Relaxed structures: C2/m Ni3Sn4(20-1) on Cmce Ga(111)

3 cells of Ni3Sn4(20-1) on 3 of Ga(111), with [1-32] along [01-1]; the film is strained by −2.4% and −4.4% in the plane and +2.5% along its normal. The learned potential PET-MAD placed the film on the substrate, for up to three pairs of terminations. DFT then relaxed up to 6 Å on each side of the interface, with the rest of the substrate held and the rest of the film rigid, and the same atoms of each slab alone.

The interface (48 Ga, 27 Ni and 36 Sn atoms), relaxed in r2SCAN+rVV10:
111
Lattice="-6.5138 5.9058 0 -6.6611 -5.9058 0 0 0 38.4" pbc="T T F"
Ga -11.058 -1.332 7.452
Ga -6.666 -1.332 7.452
Ga -2.275 -1.332 7.452
Ga -7.632 -3.781 7.671
Ga -9.754 2.124 7.671
Ga -5.362 2.124 7.671
Ga -11.984 0.963 7.819
Ga -7.592 0.963 7.819
Ga -3.2 0.963 7.819
Ga -8.912 -1.665 8.577
Ga -4.52 -1.665 8.577
Ga -6.643 4.241 8.577
Ga -8.751 -3.862 10.139
Ga -4.36 -3.862 10.139
Ga -6.482 2.044 10.139
Ga -11.988 -0.316 10.406
Ga -7.596 -0.316 10.406
Ga -3.205 -0.316 10.406
Ga -9.951 -1.597 11.014
Ga -5.56 -1.597 11.014
Ga -7.682 4.309 11.014
Ga -6.656 -4.034 11.453
Ga -8.778 1.872 11.453
Ga -4.386 1.872 11.453
Ga -8.684 -0.406 12.941
Ga -4.141 -0.341 13.02
Ga -6.335 5.434 13.012
Ga -5.331 -2.726 13.377
Ga -7.61 3.176 13.487
Ga -9.783 -2.731 13.562
Ga -7.708 -4.084 13.84
Ga -9.914 1.722 13.85
Ga -5.474 1.933 13.82
Ga -6.504 -0.506 14.177
Ga -2.219 -0.593 14.634
Ga -11.065 -0.511 14.648
Ga -6.377 -2.706 15.82
Ga -8.473 -0.981 15.779
Ga -8.778 2.872 15.867
Ga -7.069 -5.304 16.096
Ga -6.686 1.263 16.124
Ga -4.408 2.895 16.052
Ga -8.721 -3.114 17.277
Ga -2.552 -0.898 17.294
Ga -11.401 -0.733 17.398
Ga -9.156 0.827 17.405
Ga -4.57 -2.954 17.592
Ga -4.665 0.8 17.642
Ni -4.138 3.023 18.559
Sn -6.761 -0.981 18.686
Sn -6.767 2.938 18.658
Sn -6.834 -4.929 18.806
Ni -4.186 -1.012 19.079
Ni -10.8 0.984 19.061
Ni -1.617 -0.981 19.52
Ni -8.196 -2.944 19.557
Ni -8.156 0.959 19.566
Ni -5.621 -2.946 20.048
Ni -5.581 1.051 20.047
Ni -5.551 4.854 19.998
Sn -9.647 -1.036 20.193
Sn -3.043 1.063 20.218
Sn -9.538 2.94 20.299
Sn -5.103 -0.963 21.68
Sn -11.661 0.953 21.679
Sn -5.093 2.96 21.712
Sn -7.402 -2.937 21.949
Sn -7.338 4.935 21.926
Sn -7.376 0.985 21.95
Sn -9.487 -0.985 23.255
Sn -2.874 0.993 23.273
Sn -9.444 2.958 23.285
Ni -6.946 -4.92 23.602
Ni -6.897 -0.979 23.622
Ni -6.859 2.962 23.643
Ni -4.299 -0.982 24.082
Ni -10.862 0.987 24.082
Ni -4.25 2.955 24.082
Ni -8.312 -2.94 24.547
Ni -1.7 -0.971 24.547
Ni -8.263 0.997 24.547
Sn -5.719 -2.953 24.873
Sn -5.67 0.985 24.873
Sn -5.62 4.922 24.873
Sn -7.779 -0.98 26.195
Sn -1.167 0.989 26.195
Sn -7.73 2.957 26.195
Sn -3.48 -0.965 26.471
Sn -10.043 1.003 26.471
Sn -3.431 2.972 26.471
Sn -5.584 -2.938 27.919
Sn -5.535 0.999 27.919
Sn -5.485 4.936 27.919
Ni -9.544 -0.971 28.088
Ni -2.932 0.998 28.088
Ni -9.495 2.966 28.088
Ni -7.041 -4.901 28.574
Ni -6.991 -0.964 28.574
Ni -6.942 2.974 28.574
Ni -4.371 -0.975 29.035
Ni -10.934 0.993 29.035
Ni -4.322 2.962 29.035
Sn -8.406 -2.932 29.455
Sn -1.794 -0.963 29.455
Sn -8.357 1.005 29.455
Sn -3.846 -2.947 30.791
Sn -10.409 -0.979 30.791
Sn -3.797 0.99 30.791
Sn -6.281 -4.883 31.015
Sn -6.232 -0.946 31.015
Sn -6.183 2.991 31.015

The slab of Cmce Ga(111) alone (48 Ga atoms), relaxed in r2SCAN+rVV10:
48
Lattice="-6.5138 5.9058 0 -6.6611 -5.9058 0 0 0 23.04" pbc="T T F"
Ga -11.058 -1.332 6.746
Ga -6.666 -1.332 6.746
Ga -2.275 -1.332 6.746
Ga -7.632 -3.781 6.964
Ga -9.754 2.124 6.964
Ga -5.362 2.124 6.964
Ga -11.984 0.963 7.113
Ga -7.592 0.963 7.113
Ga -3.2 0.963 7.113
Ga -8.912 -1.665 7.871
Ga -4.52 -1.665 7.871
Ga -6.643 4.241 7.871
Ga -8.751 -3.862 9.433
Ga -4.36 -3.862 9.433
Ga -6.482 2.044 9.433
Ga -11.988 -0.316 9.7
Ga -7.596 -0.316 9.7
Ga -3.205 -0.316 9.7
Ga -9.951 -1.597 10.308
Ga -5.56 -1.597 10.308
Ga -7.682 4.309 10.308
Ga -6.656 -4.034 10.747
Ga -8.778 1.872 10.747
Ga -4.386 1.872 10.747
Ga -8.622 -0.404 12.284
Ga -4.231 -0.404 12.284
Ga -6.353 5.502 12.284
Ga -9.752 -2.803 12.755
Ga -5.36 -2.803 12.755
Ga -7.482 3.103 12.755
Ga -7.695 -4.083 13.253
Ga -9.817 1.823 13.253
Ga -5.425 1.823 13.253
Ga -10.925 -0.537 13.624
Ga -6.534 -0.537 13.624
Ga -2.142 -0.537 13.624
Ga -6.424 -2.797 15.195
Ga -8.546 3.109 15.195
Ga -4.155 3.109 15.195
Ga -9.777 0.606 15.913
Ga -5.385 0.606 15.913
Ga -0.993 0.606 15.913
Ga -12.011 -0.567 16.058
Ga -7.619 -0.567 16.058
Ga -3.228 -0.567 16.058
Ga -8.662 -3.005 16.297
Ga -4.27 -3.005 16.297
Ga -6.392 2.901 16.297

The strained slab of C2/m Ni3Sn4(20-1) alone (27 Ni and 36 Sn atoms), relaxed in r2SCAN+rVV10:
63
Lattice="-6.5138 5.9058 0 -6.6611 -5.9058 0 0 0 25.6" pbc="T T F"
Sn -6.671 -4.892 6.594
Sn -6.622 -0.954 6.594
Sn -6.573 2.982 6.594
Sn -9.572 -0.95 7.182
Sn -2.959 1.018 7.189
Sn -9.523 2.987 7.179
Ni -4.272 -0.94 7.3
Ni -10.835 1.028 7.3
Ni -4.223 2.997 7.3
Ni -8.12 -2.925 7.385
Ni -1.508 -0.958 7.384
Ni -8.071 1.012 7.384
Ni -5.66 -2.913 7.993
Ni -5.612 1.024 7.993
Ni -5.562 4.962 7.993
Sn -5.049 -0.956 9.637
Sn -11.612 1.014 9.637
Sn -5 2.982 9.637
Sn -7.496 -2.904 9.796
Sn -7.447 1.033 9.796
Sn -7.398 4.971 9.796
Sn -9.465 -0.943 11.157
Sn -2.853 1.026 11.157
Sn -9.416 2.994 11.157
Ni -6.929 -4.877 11.515
Ni -6.88 -0.939 11.515
Ni -6.83 2.998 11.515
Ni -4.283 -0.944 11.99
Ni -10.846 1.025 11.99
Ni -4.234 2.994 11.99
Ni -8.296 -2.902 12.455
Ni -1.684 -0.933 12.455
Ni -8.247 1.035 12.455
Sn -5.702 -2.914 12.781
Sn -5.653 1.023 12.781
Sn -5.604 4.96 12.781
Sn -7.763 -0.942 14.103
Sn -1.151 1.027 14.103
Sn -7.714 2.995 14.103
Sn -3.463 -0.927 14.38
Sn -10.027 1.041 14.38
Sn -3.414 3.01 14.38
Sn -5.567 -2.9 15.827
Sn -12.13 -0.932 15.827
Sn -5.518 1.037 15.827
Ni -9.528 -0.933 15.997
Ni -2.916 1.036 15.997
Ni -9.479 3.004 15.997
Ni -7.024 -4.863 16.482
Ni -6.975 -0.926 16.482
Ni -6.926 3.012 16.482
Ni -4.354 -0.937 16.943
Ni -10.917 1.032 16.943
Ni -4.305 3 16.943
Sn -8.39 -2.894 17.363
Sn -1.778 -0.925 17.363
Sn -8.341 1.043 17.363
Sn -3.83 -2.909 18.699
Sn -10.393 -0.94 18.699
Sn -3.78 1.028 18.699
Sn -6.265 -4.845 18.923
Sn -6.216 -0.908 18.923
Sn -6.167 3.029 18.923

The interface (48 Ga, 27 Ni and 36 Sn atoms), relaxed in r2SCAN+rVV10:
111
Lattice="-6.5138 5.9058 0 -6.6611 -5.9058 0 0 0 38.4" pbc="T T F"
Ga -11.058 -1.332 6.986
Ga -6.666 -1.332 6.986
Ga -2.275 -1.332 6.986
Ga -7.632 -3.781 7.204
Ga -9.754 2.124 7.204
Ga -5.362 2.124 7.204
Ga -11.984 0.963 7.352
Ga -7.592 0.963 7.352
Ga -3.2 0.963 7.352
Ga -8.912 -1.665 8.11
Ga -4.52 -1.665 8.11
Ga -6.643 4.241 8.11
Ga -8.751 -3.862 9.672
Ga -4.36 -3.862 9.672
Ga -6.482 2.044 9.672
Ga -11.988 -0.316 9.94
Ga -7.596 -0.316 9.94
Ga -3.205 -0.316 9.94
Ga -9.951 -1.597 10.547
Ga -5.56 -1.597 10.547
Ga -7.682 4.309 10.547
Ga -6.656 -4.034 10.986
Ga -8.778 1.872 10.986
Ga -4.386 1.872 10.986
Ga -4.195 -0.421 12.508
Ga -8.572 -0.339 12.507
Ga -6.481 5.487 12.492
Ga -9.725 -2.804 12.968
Ga -5.414 -2.762 13.076
Ga -7.553 3.12 13.134
Ga -5.419 1.837 13.384
Ga -7.668 -4.071 13.46
Ga -9.85 1.857 13.46
Ga -10.931 -0.511 13.598
Ga -6.517 -0.539 13.896
Ga -2.248 -0.634 14.052
Ga -4.102 3.176 15.332
Ga -6.186 -2.769 15.672
Ga -9.057 2.967 15.676
Ga -0.982 0.797 15.904
Ga -11.948 -0.455 15.97
Ga -5.243 0.715 15.956
Ga -6.566 3.033 15.997
Ga -7.795 -0.497 16.097
Ga -3.14 -0.499 16.703
Ga -8.762 -2.878 16.765
Ga -9.855 0.741 16.877
Ga -4.384 -2.74 17.974
Sn -6.282 -4.897 18.419
Sn -6.359 -0.547 18.44
Sn -6.164 3.183 18.598
Sn -8.817 -2.726 19.444
Sn -2.227 -0.708 19.418
Sn -8.785 1.185 19.498
Ni -6.157 -2.716 19.856
Ni -6.207 1.233 20.184
Ni -6.178 5.149 20.169
Ni -3.629 -2.714 20.323
Ni -10.221 -0.759 20.405
Ni -3.605 1.223 20.401
Ni -7.727 -4.629 20.848
Ni -7.667 -0.812 20.857
Ni -7.678 3.198 20.866
Sn -4.981 -0.762 21.196
Sn -11.55 1.238 21.213
Sn -4.913 3.194 21.265
Sn -7.161 -2.723 22.525
Sn -7.138 1.216 22.562
Sn -7.099 5.163 22.557
Sn -9.399 -0.739 22.807
Sn -2.791 1.229 22.808
Sn -9.388 3.197 22.803
Sn -4.933 -0.737 24.169
Sn -11.496 1.232 24.169
Sn -4.884 3.201 24.169
Ni -8.951 -2.718 24.491
Ni -2.339 -0.749 24.491
Ni -8.902 1.219 24.491
Ni -6.35 -2.702 24.96
Ni -6.301 1.235 24.96
Ni -6.252 5.172 24.96
Ni -3.751 -2.692 25.425
Ni -10.314 -0.723 25.425
Ni -3.702 1.245 25.425
Sn -7.77 -4.673 25.751
Sn -7.721 -0.736 25.751
Sn -7.671 3.201 25.751
Sn -9.835 -2.7 27.104
Sn -3.223 -0.732 27.104
Sn -9.786 1.237 27.104
Sn -5.527 -2.686 27.335
Sn -12.09 -0.717 27.335
Sn -5.478 1.252 27.335
Sn -7.695 -4.657 28.741
Sn -7.646 -0.719 28.741
Sn -7.597 3.218 28.741
Ni -4.975 -0.724 28.952
Ni -11.538 1.245 28.952
Ni -4.926 3.214 28.952
Ni -9.043 -2.682 29.533
Ni -2.431 -0.713 29.533
Ni -8.994 1.255 29.533
Ni -6.432 -2.691 29.796
Ni -6.383 1.246 29.796
Ni -6.334 5.184 29.796
Sn -3.897 -2.685 30.332
Sn -10.46 -0.717 30.332
Sn -3.848 1.252 30.332
Sn -6.296 -4.659 31.477
Sn -6.247 -0.722 31.477
Sn -6.197 3.215 31.477

The strained slab of C2/m Ni3Sn4(20-1) alone (27 Ni and 36 Sn atoms), relaxed in r2SCAN+rVV10:
63
Lattice="-6.5138 5.9058 0 -6.6611 -5.9058 0 0 0 26.88" pbc="T T F"
Sn -5.39 -4.724 6.894
Sn -6.142 -0.75 6.862
Sn -5.286 3.201 6.894
Sn -8.784 -2.711 8.011
Sn -8.736 1.221 8.007
Sn -2.148 -0.742 8.059
Ni -6.267 -2.755 8.495
Ni -6.217 1.268 8.493
Ni -6.151 5.16 8.499
Ni -3.679 -2.734 8.81
Ni -10.261 -0.739 8.784
Ni -3.632 1.254 8.806
Ni -7.745 -4.678 9.384
Ni -7.688 -0.744 9.353
Ni -7.648 3.191 9.386
Sn -5.036 -0.741 9.631
Sn -11.631 1.22 9.77
Sn -5.019 3.201 9.771
Sn -7.188 -2.694 11.037
Sn -7.139 1.199 11.037
Sn -7.107 5.16 11.04
Sn -9.439 -0.736 11.239
Sn -2.83 1.238 11.26
Sn -9.394 3.197 11.261
Sn -4.931 -0.732 12.652
Sn -11.494 1.237 12.652
Sn -4.882 3.206 12.652
Ni -8.949 -2.713 12.974
Ni -2.337 -0.744 12.974
Ni -8.9 1.224 12.974
Ni -6.348 -2.697 13.442
Ni -6.298 1.24 13.442
Ni -6.249 5.177 13.442
Ni -3.749 -2.687 13.907
Ni -10.312 -0.718 13.907
Ni -3.7 1.25 13.907
Sn -7.767 -4.668 14.233
Sn -7.718 -0.731 14.233
Sn -7.669 3.206 14.233
Sn -9.833 -2.695 15.587
Sn -3.221 -0.727 15.587
Sn -9.784 1.242 15.587
Sn -5.525 -2.681 15.818
Sn -12.088 -0.712 15.818
Sn -5.475 1.257 15.818
Sn -7.693 -4.652 17.224
Sn -7.644 -0.714 17.224
Sn -7.595 3.223 17.224
Ni -4.973 -0.719 17.434
Ni -11.535 1.25 17.434
Ni -4.923 3.219 17.434
Ni -9.041 -2.677 18.016
Ni -2.429 -0.708 18.016
Ni -8.992 1.26 18.016
Ni -6.429 -2.686 18.278
Ni -6.38 1.251 18.278
Ni -6.331 5.189 18.278
Sn -3.895 -2.68 18.814
Sn -10.457 -0.712 18.814
Sn -3.845 1.257 18.814
Sn -6.293 -4.654 19.959
Sn -6.244 -0.717 19.959
Sn -6.195 3.22 19.959

The interface (48 Ga, 27 Ni and 36 Sn atoms), relaxed in r2SCAN+rVV10:
111
Lattice="-6.5138 5.9058 0 -6.6611 -5.9058 0 0 0 38.4" pbc="T T F"
Ga -11.058 -1.332 7.184
Ga -6.666 -1.332 7.184
Ga -2.275 -1.332 7.184
Ga -7.632 -3.781 7.402
Ga -9.754 2.124 7.402
Ga -5.362 2.124 7.402
Ga -11.984 0.963 7.551
Ga -7.592 0.963 7.551
Ga -3.2 0.963 7.551
Ga -8.912 -1.665 8.308
Ga -4.52 -1.665 8.308
Ga -6.643 4.241 8.308
Ga -8.751 -3.862 9.87
Ga -4.36 -3.862 9.87
Ga -6.482 2.044 9.87
Ga -11.988 -0.316 10.138
Ga -7.596 -0.316 10.138
Ga -3.205 -0.316 10.138
Ga -9.951 -1.597 10.745
Ga -5.56 -1.597 10.745
Ga -7.682 4.309 10.745
Ga -6.656 -4.034 11.184
Ga -8.778 1.872 11.184
Ga -4.386 1.872 11.184
Ga -4.172 -0.479 12.703
Ga -8.556 -0.434 12.734
Ga -6.367 5.415 12.692
Ga -9.684 -2.839 13.168
Ga -5.31 -2.85 13.221
Ga -7.464 3.04 13.302
Ga -7.653 -4.167 13.596
Ga -5.359 1.748 13.589
Ga -9.77 1.744 13.666
Ga -10.912 -0.556 13.993
Ga -6.468 -0.632 14.107
Ga -2.179 -0.711 14.164
Ga -4.165 3.118 15.51
Ga -6.326 -2.998 15.665
Ga -8.792 2.905 15.776
Ga -0.913 0.598 16.054
Ga -5.21 0.616 16.214
Ga -7.534 -0.72 16.485
Ga -11.919 -0.543 16.494
Ga -6.44 2.927 16.545
Ga -8.757 -3.076 16.745
Ga -9.665 0.613 16.745
Ga -3.132 -0.681 16.764
Ga -4.54 -3.002 17.501
Sn -6.174 -0.843 19.047
Sn -6.128 -4.971 19.075
Sn -6.116 2.942 19.165
Sn -1.896 -0.882 19.267
Sn -8.558 1.051 19.332
Sn -8.535 -2.89 19.377
Sn -4.077 -2.892 20.614
Sn -4.013 1.034 20.625
Sn -10.614 -0.925 20.661
Ni -8.02 -0.934 20.997
Ni -1.4 1.053 20.966
Ni -8.004 3.041 20.966
Ni -5.424 -0.919 21.495
Ni -11.964 1.037 21.53
Ni -5.361 3.021 21.54
Ni -2.869 -0.92 21.949
Ni -9.461 -2.899 21.991
Ni -9.42 1.054 21.991
Sn -6.853 -2.899 22.236
Sn -6.831 1.058 22.239
Sn -6.782 4.993 22.254
Sn -8.919 -0.927 23.623
Sn -2.309 1.039 23.619
Sn -8.885 3.016 23.618
Sn -4.618 -0.904 23.899
Sn -11.169 1.048 23.919
Sn -4.554 3.019 23.922
Sn -6.728 -2.877 25.238
Sn -6.679 1.061 25.238
Sn -6.63 4.998 25.238
Ni -4.134 -2.889 25.56
Ni -10.697 -0.921 25.56
Ni -4.085 1.048 25.56
Ni -8.096 -0.905 26.028
Ni -1.484 1.063 26.028
Ni -8.047 3.032 26.028
Ni -5.546 -4.832 26.493
Ni -5.497 -0.895 26.493
Ni -5.448 3.042 26.493
Sn -9.523 -2.875 26.876
Sn -2.91 -0.907 26.876
Sn -9.473 1.062 26.876
Sn -4.988 -2.872 28.174
Sn -11.551 -0.903 28.174
Sn -4.939 1.065 28.174
Sn -7.332 -4.822 28.373
Sn -7.283 -0.885 28.373
Sn -7.234 3.052 28.373
Sn -9.446 -2.858 30.023
Ni -6.774 -2.862 30.016
Sn -2.834 -0.89 30.023
Sn -9.397 1.079 30.023
Ni -6.725 1.075 30.016
Ni -6.676 5.012 30.016
Ni -4.291 -2.853 30.594
Ni -10.854 -0.884 30.594
Ni -4.242 1.084 30.594
Ni -8.155 -0.898 30.726
Ni -1.543 1.071 30.726
Ni -8.106 3.039 30.726
Sn -5.767 -4.826 31.349
Sn -5.718 -0.889 31.349
Sn -5.669 3.048 31.349

The strained slab of C2/m Ni3Sn4(20-1) alone (27 Ni and 36 Sn atoms), relaxed in r2SCAN+rVV10:
63
Lattice="-6.5138 5.9058 0 -6.6611 -5.9058 0 0 0 25.6" pbc="T T F"
Sn -6.061 -4.899 6.643
Sn -6.013 -0.962 6.643
Sn -5.963 2.975 6.643
Sn -8.518 -2.914 6.799
Sn -1.905 -0.946 6.799
Sn -8.468 1.023 6.799
Sn -3.994 -2.931 8.198
Sn -10.557 -0.962 8.198
Sn -3.945 1.006 8.198
Ni -7.985 -0.949 8.558
Ni -1.373 1.02 8.558
Ni -7.936 2.988 8.558
Ni -5.34 -0.96 9.12
Ni -11.903 1.009 9.12
Ni -5.291 2.977 9.12
Ni -9.403 -2.924 9.573
Ni -2.791 -0.955 9.572
Ni -9.354 1.014 9.573
Sn -6.813 -2.921 9.693
Sn -6.764 1.016 9.693
Sn -6.715 4.953 9.693
Sn -8.856 -0.959 11.198
Sn -2.244 1.01 11.198
Sn -8.807 2.978 11.198
Sn -4.556 -0.948 11.496
Sn -11.119 1.02 11.496
Sn -4.507 2.989 11.496
Sn -6.671 -2.912 12.813
Sn -6.622 1.025 12.813
Sn -6.573 4.962 12.813
Ni -4.077 -2.925 13.135
Ni -10.64 -0.957 13.135
Ni -4.028 1.012 13.135
Ni -8.039 -0.941 13.604
Ni -1.427 1.027 13.604
Ni -7.99 2.996 13.604
Ni -5.49 -4.868 14.069
Ni -5.44 -0.931 14.069
Ni -5.391 3.007 14.069
Sn -9.466 -2.911 14.451
Sn -2.854 -0.942 14.451
Sn -9.417 1.026 14.451
Sn -4.932 -2.908 15.75
Sn -11.495 -0.939 15.75
Sn -4.883 1.029 15.75
Sn -7.275 -4.858 15.949
Sn -7.226 -0.921 15.949
Sn -7.177 3.016 15.949
Sn -9.389 -2.894 17.598
Ni -6.717 -2.898 17.591
Sn -2.777 -0.926 17.598
Sn -9.34 1.043 17.598
Ni -6.668 1.039 17.591
Ni -6.619 4.976 17.591
Ni -4.234 -2.889 18.169
Ni -10.797 -0.92 18.169
Ni -4.185 1.048 18.169
Ni -8.098 -0.934 18.301
Ni -1.486 1.035 18.301
Ni -8.049 3.003 18.301
Sn -5.71 -4.862 18.924
Sn -5.661 -0.925 18.924
Sn -5.612 3.013 18.924
